Relaxed structures from a DFT study of P on Ge's site at the Lomer edge dislocation in Ge (Fd-3m)

They can include metastable forms and reference structures, such as a clean host or a free molecule. Learned potentials proposed many of the starting structures, and made any amorphous part.

The defect in the dipole's cell (Ge559P, charge +1), relaxed in r2SCAN:
560
Lattice="19.962 -20.1924 -2.0262 19.9653 20.1924 1.9898 0 0 16.0607" pbc="T T T"
Ge 32.673 -6.302 -0.051
Ge 30.606 -4.76 -0.075
Ge 20.05 -18.034 -0.019
Ge 22.154 -16.589 -0.022
Ge 18.174 -16.547 -0.018
Ge 20.486 -12.271 -0.019
Ge 24.498 -12.271 -0.024
Ge 16.584 -12.212 -0.014
Ge 12.656 -12.09 -0.012
Ge 10.644 -10.765 -0.01
Ge 14.66 -10.766 -0.013
Ge 18.557 -10.793 -0.016
Ge 22.496 -10.821 -0.021
Ge 26.567 -10.848 -0.024
Ge 8.647 -6.774 -0.008
Ge 12.639 -6.773 -0.012
Ge 16.513 -6.609 -0.014
Ge 20.386 -6.493 -0.019
Ge 24.414 -6.458 -0.021
Ge 28.544 -6.303 -0.048
Ge 10.643 -5.474 -0.01
Ge 6.784 -5.265 -0.008
Ge 14.503 -5.264 -0.011
Ge 18.349 -5.056 -0.015
Ge 22.327 -5.034 -0.018
Ge 26.383 -4.961 -0.019
Ge 34.834 -4.961 -0.028
Ge 9.398 -1.31 -0.01
Ge 11.889 -1.311 -0.008
Ge 5.638 -0.821 -0.005
Ge 15.649 -0.821 -0.014
Ge 1.61 -0.746 -0.003
Ge 19.68 -0.748 -0.016
Ge 23.719 -0.696 -0.018
Ge 37.501 -0.693 -0.035
Ge 27.834 -0.559 -0.019
Ge 33.388 -0.557 -0.027
Ge 19.687 -19.443 1.988
Ge 22.334 -15.155 1.986
Ge 18.355 -15.131 1.99
Ge 20.393 -13.697 1.988
Ge 24.424 -13.736 1.984
Ge 16.517 -13.583 1.994
Ge 10.643 -9.429 1.997
Ge 14.659 -9.426 1.994
Ge 18.555 -9.399 1.992
Ge 22.494 -9.37 1.986
Ge 26.57 -9.335 1.977
Ge 30.609 -9.329 1.976
Ge 8.631 -8.104 1.999
Ge 12.655 -8.103 1.996
Ge 16.584 -7.979 1.994
Ge 20.484 -7.919 1.99
Ge 24.495 -7.921 1.987
Ge 28.588 -7.813 1.975
Ge 10.643 -4.173 1.998
Ge 6.871 -3.904 1.999
Ge 14.416 -3.903 1.997
Ge 18.166 -3.639 1.991
Ge 22.148 -3.6 1.989
Ge 26.262 -3.494 1.985
Ge 34.957 -3.494 1.977
Ge 30.61 -3.216 1.956
Ge 8.871 -2.597 1.998
Ge 12.414 -2.599 1.999
Ge 5.194 -2.218 2.002
Ge 16.093 -2.217 1.994
Ge 20.043 -2.154 1.992
Ge 24.064 -2.111 1.99
Ge 37.154 -2.11 1.972
Ge 28.232 -1.969 1.986
Ge 32.986 -1.969 1.977
Ge 8.275 1.973 2.001
Ge 13.014 1.972 1.995
Ge 4.108 2.114 2.004
Ge 17.183 2.114 1.992
Ge 21.205 2.156 1.99
Ge 25.154 2.22 1.986
Ge 36.066 2.223 1.974
Ge 28.836 2.597 1.98
Ge 32.385 2.596 1.979
Ge 10.643 3.242 1.998
Ge 6.304 3.499 2.001
Ge 14.984 3.497 1.996
Ge 19.099 3.602 1.993
Ge 23.081 3.643 1.989
Ge 26.834 3.903 1.982
Ge 34.385 3.905 1.977
Ge 30.61 4.17 1.978
Ge 8.62 7.829 1.999
Ge 12.672 7.828 1.997
Ge 16.756 7.921 1.995
Ge 20.768 7.92 1.99
Ge 24.668 7.979 1.985
Ge 28.597 8.101 1.982
Ge 10.645 9.336 1.999
Ge 14.685 9.344 1.997
Ge 18.757 9.37 1.992
Ge 22.696 9.399 1.986
Ge 26.593 9.424 1.983
Ge 24.74 13.582 1.983
Ge 16.841 13.733 1.995
Ge 20.867 13.699 1.989
Ge 22.903 15.135 1.987
Ge 18.926 15.158 1.991
Ge 20.049 -18.034 3.996
Ge 22.154 -16.589 3.993
Ge 18.171 -16.55 3.997
Ge 20.487 -12.27 3.996
Ge 24.501 -12.266 3.989
Ge 16.584 -12.212 4.001
Ge 12.656 -12.09 4.003
Ge 10.644 -10.765 4.005
Ge 14.66 -10.766 4.001
Ge 18.557 -10.793 3.999
Ge 22.497 -10.82 3.994
Ge 26.571 -10.84 3.987
Ge 8.646 -6.774 4.007
Ge 12.639 -6.773 4.003
Ge 16.514 -6.609 4.001
Ge 20.389 -6.492 3.996
Ge 24.422 -6.451 3.992
Ge 28.556 -6.302 3.986
Ge 32.662 -6.302 3.984
Ge 10.642 -5.475 4.005
Ge 6.783 -5.265 4.006
Ge 14.503 -5.266 4.004
Ge 18.35 -5.057 3.999
Ge 22.329 -5.034 3.996
Ge 26.395 -4.956 3.992
Ge 34.822 -4.956 3.984
Ge 30.608 -4.773 3.971
Ge 9.397 -1.31 4.005
Ge 11.889 -1.31 4.006
Ge 5.637 -0.821 4.01
Ge 15.648 -0.82 4.001
Ge 1.608 -0.745 4.012
Ge 19.68 -0.745 3.999
Ge 23.722 -0.693 3.996
Ge 37.497 -0.691 3.979
Ge 27.828 -0.553 3.994
Ge 33.392 -0.552 3.985
Ge 7.865 0.557 4.008
Ge 13.421 0.557 4.003
Ge 3.763 0.696 4.011
Ge 17.524 0.696 4
Ge 21.566 0.748 3.997
Ge 25.599 0.822 3.992
Ge 35.621 0.824 3.979
Ge 29.364 1.31 3.988
Ge 31.856 1.31 3.987
Ge 10.645 4.778 4.005
Ge 6.436 4.961 4.008
Ge 14.855 4.96 4.003
Ge 18.92 5.036 4
Ge 22.899 5.059 3.996
Ge 26.748 5.264 3.99
Ge 34.471 5.266 3.985
Ge 30.61 5.472 3.986
Ge 8.593 6.311 4.007
Ge 12.696 6.31 4.005
Ge 16.827 6.455 4.003
Ge 20.861 6.494 3.998
Ge 24.737 6.609 3.992
Ge 28.613 6.77 3.989
Ge 32.606 6.772 3.985
Ge 18.76 10.821 4
Ge 22.698 10.794 3.993
Ge 26.594 10.764 3.991
Ge 14.684 10.856 3.998
Ge 24.67 12.212 3.991
Ge 16.758 12.271 4.003
Ge 20.768 12.273 3.996
Ge 12.666 12.379 3.999
Ge 19.107 16.593 3.999
Ge 23.087 16.552 3.995
Ge 21.21 18.039 3.994
Ge 19.687 -19.443 6.003
Ge 22.335 -15.153 6
Ge 18.355 -15.132 6.004
Ge 20.393 -13.697 6.002
Ge 24.426 -13.732 5.998
Ge 16.517 -13.583 6.008
Ge 10.643 -9.429 6.013
Ge 14.658 -9.426 6.009
Ge 18.556 -9.398 6.006
Ge 22.497 -9.367 6
Ge 26.57 -9.338 5.997
Ge 30.609 -9.33 5.994
Ge 8.631 -8.104 6.015
Ge 12.655 -8.103 6.011
Ge 16.583 -7.98 6.009
Ge 20.484 -7.919 6.004
Ge 24.498 -7.918 5.999
Ge 28.583 -7.821 5.995
Ge 10.643 -4.173 6.013
Ge 6.871 -3.904 6.014
Ge 14.416 -3.904 6.011
Ge 18.166 -3.64 6.005
Ge 22.148 -3.599 6.002
Ge 26.264 -3.493 5.998
Ge 34.956 -3.493 5.99
Ge 30.61 -3.232 5.994
Ge 8.871 -2.598 6.013
Ge 12.415 -2.599 6.013
Ge 5.194 -2.218 6.017
Ge 16.093 -2.217 6.008
Ge 20.043 -2.154 6.006
Ge 24.065 -2.111 6.003
Ge 37.152 -2.11 5.986
Ge 28.235 -1.97 5.998
Ge 32.984 -1.97 5.991
Ge 8.275 1.973 6.016
Ge 13.013 1.973 6.011
Ge 4.107 2.115 6.019
Ge 17.182 2.114 6.007
Ge 21.205 2.157 6.004
Ge 25.156 2.218 6.001
Ge 36.063 2.22 5.988
Ge 28.837 2.599 5.996
Ge 32.383 2.598 5.994
Ge 10.643 3.243 6.013
Ge 6.304 3.499 6.016
Ge 14.983 3.498 6.011
Ge 19.098 3.602 6.008
Ge 23.083 3.641 6.004
Ge 26.834 3.903 5.998
Ge 34.384 3.904 5.992
Ge 30.61 4.172 5.995
Ge 8.621 7.833 6.013
Ge 12.671 7.832 6.011
Ge 16.753 7.925 6.008
Ge 20.767 7.921 6.004
Ge 24.669 7.98 6
Ge 28.598 8.101 5.997
Ge 10.645 9.341 6.012
Ge 14.682 9.351 6.008
Ge 18.756 9.371 6.007
Ge 22.697 9.4 6.001
Ge 26.594 9.425 5.998
Ge 24.739 13.583 5.999
Ge 16.834 13.74 6.009
Ge 20.864 13.7 6.004
Ge 22.902 15.134 6.001
Ge 18.924 15.159 6.005
Ge 20.05 -18.034 8.009
Ge 22.155 -16.588 8.007
Ge 18.173 -16.547 8.011
Ge 20.487 -12.27 8.01
Ge 24.501 -12.266 8.006
Ge 16.585 -12.212 8.015
Ge 12.656 -12.09 8.018
Ge 10.644 -10.765 8.021
Ge 14.66 -10.766 8.017
Ge 18.557 -10.793 8.014
Ge 22.496 -10.82 8.007
Ge 26.571 -10.84 8.006
Ge 8.646 -6.774 8.022
Ge 12.639 -6.773 8.018
Ge 16.514 -6.609 8.016
Ge 20.389 -6.492 8.01
Ge 24.422 -6.451 8.006
Ge 28.556 -6.302 8.005
Ge 32.662 -6.302 8.002
Ge 10.642 -5.474 8.02
Ge 6.783 -5.265 8.022
Ge 14.503 -5.265 8.019
Ge 18.35 -5.057 8.013
Ge 22.329 -5.034 8.009
Ge 26.395 -4.956 8.005
Ge 34.822 -4.956 7.997
Ge 30.608 -4.773 8.017
Ge 9.398 -1.31 8.02
Ge 11.889 -1.31 8.02
Ge 5.638 -0.82 8.025
Ge 15.648 -0.82 8.015
Ge 1.609 -0.745 8.026
Ge 19.68 -0.745 8.013
Ge 23.723 -0.693 8.01
Ge 37.497 -0.691 7.993
Ge 27.828 -0.553 8.004
Ge 33.392 -0.552 7.996
Ge 7.866 0.557 8.023
Ge 13.421 0.557 8.018
Ge 3.763 0.696 8.026
Ge 17.524 0.696 8.015
Ge 21.566 0.748 8.012
Ge 25.599 0.822 8.01
Ge 35.621 0.824 7.997
Ge 29.364 1.311 8.003
Ge 31.856 1.31 8.001
Ge 10.645 4.78 8.02
Ge 6.436 4.963 8.023
Ge 14.854 4.961 8.018
Ge 18.919 5.038 8.014
Ge 22.899 5.058 8.01
Ge 26.748 5.265 8.005
Ge 34.471 5.265 8
Ge 30.61 5.472 8.004
Ge 8.594 6.314 8.021
Ge 12.695 6.313 8.019
Ge 16.825 6.458 8.016
Ge 20.86 6.494 8.012
Ge 24.736 6.609 8.006
Ge 28.613 6.771 8.004
Ge 32.606 6.772 8
Ge 18.758 10.824 8.014
Ge 22.697 10.794 8.008
Ge 26.593 10.765 8.006
Ge 14.685 10.854 8.018
Ge 24.669 12.212 8.006
Ge 16.756 12.274 8.016
Ge 20.768 12.273 8.011
Ge 12.67 12.371 8.019
Ge 19.106 16.594 8.012
Ge 23.087 16.552 8.009
Ge 21.21 18.039 8.009
Ge 19.688 -19.441 10.017
Ge 22.334 -15.155 10.015
Ge 18.357 -15.13 10.019
Ge 20.394 -13.696 10.017
Ge 24.424 -13.736 10.012
Ge 16.517 -13.582 10.023
Ge 10.643 -9.429 10.028
Ge 14.659 -9.426 10.024
Ge 18.555 -9.399 10.021
Ge 22.495 -9.37 10.014
Ge 26.57 -9.336 10.016
Ge 30.609 -9.329 10.012
Ge 8.631 -8.104 10.029
Ge 12.655 -8.103 10.026
Ge 16.584 -7.979 10.024
Ge 20.484 -7.919 10.018
Ge 24.495 -7.921 10.011
Ge 28.588 -7.814 10.015
Ge 10.642 -4.173 10.027
Ge 6.871 -3.903 10.029
Ge 14.416 -3.904 10.026
Ge 18.165 -3.64 10.02
Ge 22.147 -3.6 10.016
Ge 26.262 -3.494 10.011
Ge 34.957 -3.494 10.003
Ge 30.61 -3.216 10.033
Ge 8.871 -2.597 10.027
Ge 12.414 -2.599 10.028
Ge 5.193 -2.218 10.031
Ge 16.093 -2.218 10.023
Ge 20.042 -2.154 10.02
Ge 24.063 -2.112 10.017
Ge 37.154 -2.11 9.999
Ge 28.232 -1.969 10.012
Ge 32.986 -1.969 10.003
Ge 8.275 1.974 10.03
Ge 13.013 1.973 10.025
Ge 4.108 2.115 10.033
Ge 17.182 2.114 10.022
Ge 21.204 2.156 10.019
Ge 25.153 2.22 10.016
Ge 36.066 2.223 10.003
Ge 28.835 2.597 10.011
Ge 32.384 2.595 10.01
Ge 10.643 3.243 10.027
Ge 6.304 3.499 10.03
Ge 14.983 3.498 10.025
Ge 19.098 3.603 10.021
Ge 23.08 3.644 10.018
Ge 26.833 3.903 10.012
Ge 34.384 3.904 10.007
Ge 30.61 4.17 10.012
Ge 8.62 7.832 10.03
Ge 12.671 7.832 10.027
Ge 16.753 7.925 10.025
Ge 20.767 7.921 10.019
Ge 24.668 7.98 10.014
Ge 28.597 8.101 10.012
Ge 10.645 9.341 10.028
Ge 14.681 9.351 10.027
Ge 18.756 9.371 10.021
Ge 22.696 9.4 10.015
Ge 26.593 9.425 10.013
Ge 24.738 13.583 10.013
Ge 16.834 13.74 10.023
Ge 20.864 13.7 10.019
Ge 22.902 15.135 10.016
Ge 18.924 15.159 10.019
Ge 20.05 -18.035 12.026
Ge 22.154 -16.588 12.023
Ge 18.175 -16.545 12.027
Ge 20.487 -12.27 12.026
Ge 24.498 -12.27 12.02
Ge 16.585 -12.212 12.03
Ge 12.657 -12.089 12.033
Ge 10.644 -10.765 12.035
Ge 14.66 -10.765 12.032
Ge 18.557 -10.793 12.029
Ge 22.496 -10.82 12.022
Ge 26.567 -10.848 12.018
Ge 8.646 -6.774 12.037
Ge 12.638 -6.773 12.034
Ge 16.512 -6.61 12.032
Ge 20.386 -6.493 12.026
Ge 24.414 -6.459 12.019
Ge 28.544 -6.303 12.039
Ge 32.673 -6.302 12.037
Ge 10.642 -5.474 12.035
Ge 6.784 -5.264 12.036
Ge 14.502 -5.265 12.033
Ge 18.349 -5.057 12.028
Ge 22.327 -5.035 12.023
Ge 26.383 -4.962 12.015
Ge 34.834 -4.96 12.008
Ge 9.397 -1.309 12.034
Ge 11.888 -1.31 12.035
Ge 5.637 -0.821 12.039
Ge 15.648 -0.821 12.03
Ge 1.609 -0.746 12.041
Ge 19.678 -0.748 12.028
Ge 23.717 -0.697 12.024
Ge 37.5 -0.692 12.006
Ge 27.831 -0.56 12.018
Ge 33.387 -0.558 12.008
Ge 7.865 0.558 12.038
Ge 13.421 0.558 12.032
Ge 3.762 0.697 12.041
Ge 17.524 0.697 12.029
Ge 21.564 0.749 12.025
Ge 25.59 0.824 12.026
Ge 35.627 0.827 12.014
Ge 29.362 1.309 12.021
Ge 31.855 1.309 12.02
Ge 10.645 4.778 12.035
Ge 6.436 4.961 12.038
Ge 14.854 4.96 12.033
Ge 18.919 5.036 12.029
Ge 22.897 5.06 12.025
Ge 26.746 5.264 12.02
Ge 34.472 5.266 12.014
Ge 30.61 5.473 12.018
Ge 8.593 6.311 12.036
Ge 12.695 6.311 12.034
Ge 16.827 6.455 12.031
Ge 20.859 6.495 12.027
Ge 24.736 6.61 12.022
Ge 28.612 6.771 12.02
Ge 32.607 6.772 12.016
Ge 18.759 10.821 12.028
Ge 22.697 10.794 12.023
Ge 26.593 10.764 12.021
Ge 14.684 10.856 12.038
Ge 24.669 12.213 12.021
Ge 16.758 12.271 12.028
Ge 20.768 12.273 12.025
Ge 12.665 12.379 12.039
Ge 19.107 16.593 12.026
Ge 23.087 16.552 12.024
Ge 21.21 18.039 12.023
Ge 30.607 -4.761 12.063
Ge 19.689 -19.441 14.035
Ge 22.334 -15.155 14.031
Ge 18.356 -15.13 14.036
Ge 20.394 -13.696 14.033
Ge 24.424 -13.736 14.028
Ge 16.517 -13.582 14.039
Ge 10.643 -9.429 14.043
Ge 14.659 -9.426 14.04
Ge 18.555 -9.399 14.037
Ge 22.493 -9.37 14.031
Ge 26.561 -9.349 14.027
Ge 30.608 -9.338 14.025
Ge 8.631 -8.104 14.045
Ge 12.655 -8.103 14.042
Ge 16.583 -7.98 14.039
Ge 20.483 -7.919 14.034
Ge 24.494 -7.921 14.03
Ge 28.575 -7.839 14.026
Ge 10.643 -4.174 14.043
Ge 6.873 -3.905 14.045
Ge 14.414 -3.905 14.042
Ge 18.161 -3.643 14.036
Ge 22.139 -3.607 14.032
Ge 26.226 -3.521 14.029
Ge 34.993 -3.517 14.02
P 30.605 -3.269 14.024
Ge 8.873 -2.596 14.043
Ge 12.414 -2.597 14.043
Ge 5.196 -2.216 14.047
Ge 16.091 -2.216 14.039
Ge 20.04 -2.153 14.036
Ge 24.051 -2.107 14.033
Ge 37.168 -2.104 14.016
Ge 28.186 -1.992 14.03
Ge 33.032 -1.988 14.021
Ge 8.275 1.973 14.046
Ge 13.014 1.972 14.041
Ge 4.107 2.114 14.049
Ge 17.182 2.112 14.037
Ge 21.204 2.154 14.034
Ge 25.151 2.22 14.031
Ge 36.068 2.224 14.019
Ge 28.835 2.599 14.026
Ge 32.384 2.598 14.024
Ge 10.643 3.243 14.043
Ge 6.304 3.499 14.045
Ge 14.984 3.498 14.04
Ge 19.098 3.603 14.037
Ge 23.078 3.645 14.034
Ge 26.832 3.904 14.028
Ge 34.386 3.905 14.023
Ge 30.61 4.172 14.025
Ge 8.62 7.829 14.044
Ge 12.672 7.828 14.042
Ge 16.756 7.921 14.039
Ge 20.767 7.921 14.034
Ge 24.668 7.98 14.03
Ge 28.597 8.102 14.027
Ge 10.645 9.336 14.042
Ge 14.685 9.344 14.039
Ge 18.756 9.37 14.036
Ge 22.696 9.4 14.031
Ge 26.593 9.425 14.029
Ge 24.74 13.583 14.029
Ge 16.841 13.733 14.036
Ge 20.867 13.699 14.034
Ge 22.903 15.135 14.03
Ge 18.926 15.159 14.033
Ge 13.422 0.557 16.048
Ge 17.526 0.696 16.045
Ge 21.566 0.749 16.043
Ge 25.593 0.823 16.036
Ge 35.628 0.827 16.024
Ge 29.364 1.31 16.031
Ge 31.857 1.31 16.03
Ge 14.855 4.959 16.048
Ge 18.92 5.036 16.045
Ge 22.897 5.059 16.042
Ge 26.746 5.265 16.036
Ge 34.472 5.266 16.03
Ge 30.61 5.473 16.032
Ge 12.696 6.31 16.05
Ge 16.827 6.454 16.047
Ge 20.859 6.495 16.043
Ge 24.736 6.609 16.037
Ge 28.612 6.771 16.034
Ge 32.607 6.773 16.03
Ge 14.694 10.843 16.048
Ge 18.761 10.821 16.045
Ge 22.698 10.793 16.039
Ge 26.594 10.764 16.036
Ge 24.67 12.212 16.036
Ge 16.759 12.271 16.046
Ge 20.769 12.273 16.041
Ge 12.678 12.354 16.049
Ge 23.091 16.55 16.039
Ge 19.116 16.587 16.043
Ge 21.214 18.04 16.039
Ge 7.866 0.558 16.054
Ge 3.763 0.697 16.057
Ge 10.645 4.777 16.051
Ge 6.436 4.96 16.054
Ge 8.593 6.31 16.052
